Relaxed point defects in Ta4Ir4KSr7O24 (P1)

Each is one defect in a periodic cell, named by the atoms that it adds and removes. Nearby atoms may have rearranged, and its site needn't be the most stable one. Unless it was free, the lattice is the bulk crystal's, which may come from another functional.

One O vacancy (Ir8K2O47Sr14Ta8, net moment 1.1 μB), relaxed in r2SCAN:
79
Lattice="-7.9135 -7.9628 -0.0001 -7.9572 0.0022 7.9466 -7.9575 0.0023 -7.947" pbc="T T T"
O -11.786 -3.941 -5.965
Sr -9.935 -1.98 -6.029
O -7.848 -0.211 -5.996
K -13.896 -5.951 -5.93
O -16.01 -5.921 -4.132
O -13.907 -3.845 -4.05
O -9.998 -0.186 -4.115
Ta -11.911 -7.94 -3.992
Ir -11.923 -3.624 -3.993
Ir -7.967 0.001 -3.975
O -9.93 -3.72 -3.896
O -13.865 -7.888 -3.8
O -7.788 -2.003 -3.776
O -11.75 -6.073 -3.735
O -16.051 -7.762 -1.964
Sr -13.817 -5.944 -2.043
Sr -9.911 -5.939 -2.02
O -15.77 -4.178 -2.02
O -7.89 -4.172 -2.021
O -12.007 -3.649 -1.995
Sr -5.909 -1.953 -1.998
Sr -9.84 -1.948 -1.967
O -11.804 -0.261 -2.034
O -3.85 -0.219 -2.011
Sr -17.811 -5.893 -1.945
Sr -13.947 -1.96 -1.942
O -21.876 -7.873 -0.19
O -13.922 -7.866 -0.193
O -19.747 -5.924 -0.164
O -11.804 -5.919 -0.245
O -15.839 -1.947 -0.202
O -7.834 -1.949 -0.215
O -17.918 -3.865 -0.11
O -9.96 -3.857 -0.142
Ir -11.905 -7.961 -0.007
Ta -15.869 -7.928 0.012
Ta -7.909 -7.933 0.009
Ir -15.899 -3.969 -0.009
O -13.878 -4.016 0.026
Ta -11.931 -3.962 -0.003
Ir -7.948 -3.966 -0.011
Ta -3.983 -3.97 -0.004
Ir -11.942 -0.003 -0.004
O -8.072 -5.988 0.145
O -5.928 -4.036 0.062
O -4.075 -2 0.114
O -9.929 -0.123 0.143
O -1.974 -0.091 0.139
O -16.054 -5.988 0.159
O -12.029 -2 0.242
Sr -9.914 -5.975 1.95
O -11.751 -4.144 1.936
Sr -6.012 -2.004 1.925
O -19.935 -7.821 2.007
Sr -17.964 -5.97 2.014
K -13.925 -5.984 1.969
O -16.023 -3.75 2.006
O -8.049 -3.753 2.01
Sr -13.936 -1.999 2.005
Sr -9.996 -1.985 2.004
O -7.851 -0.225 1.952
O -4.079 -0.007 2.046
O -16.089 -5.92 3.815
O -12.039 -2.002 3.796
O -9.972 -0.124 3.829
O -13.952 -4.066 3.912
Ta -15.891 -3.971 3.95
Ta -11.896 -7.913 3.983
Ir -11.923 -3.995 3.963
Ta -7.932 -3.967 3.958
Ir -7.967 -0.001 3.97
O -9.901 -3.891 4.095
O -5.919 -0.05 4.138
O -11.782 -6.044 4.172
O -7.92 -2.002 4.191
Sr -9.927 -1.953 5.936
O -16.03 -7.766 5.981
Sr -13.918 -5.929 5.977
O -12.035 -3.827 5.979
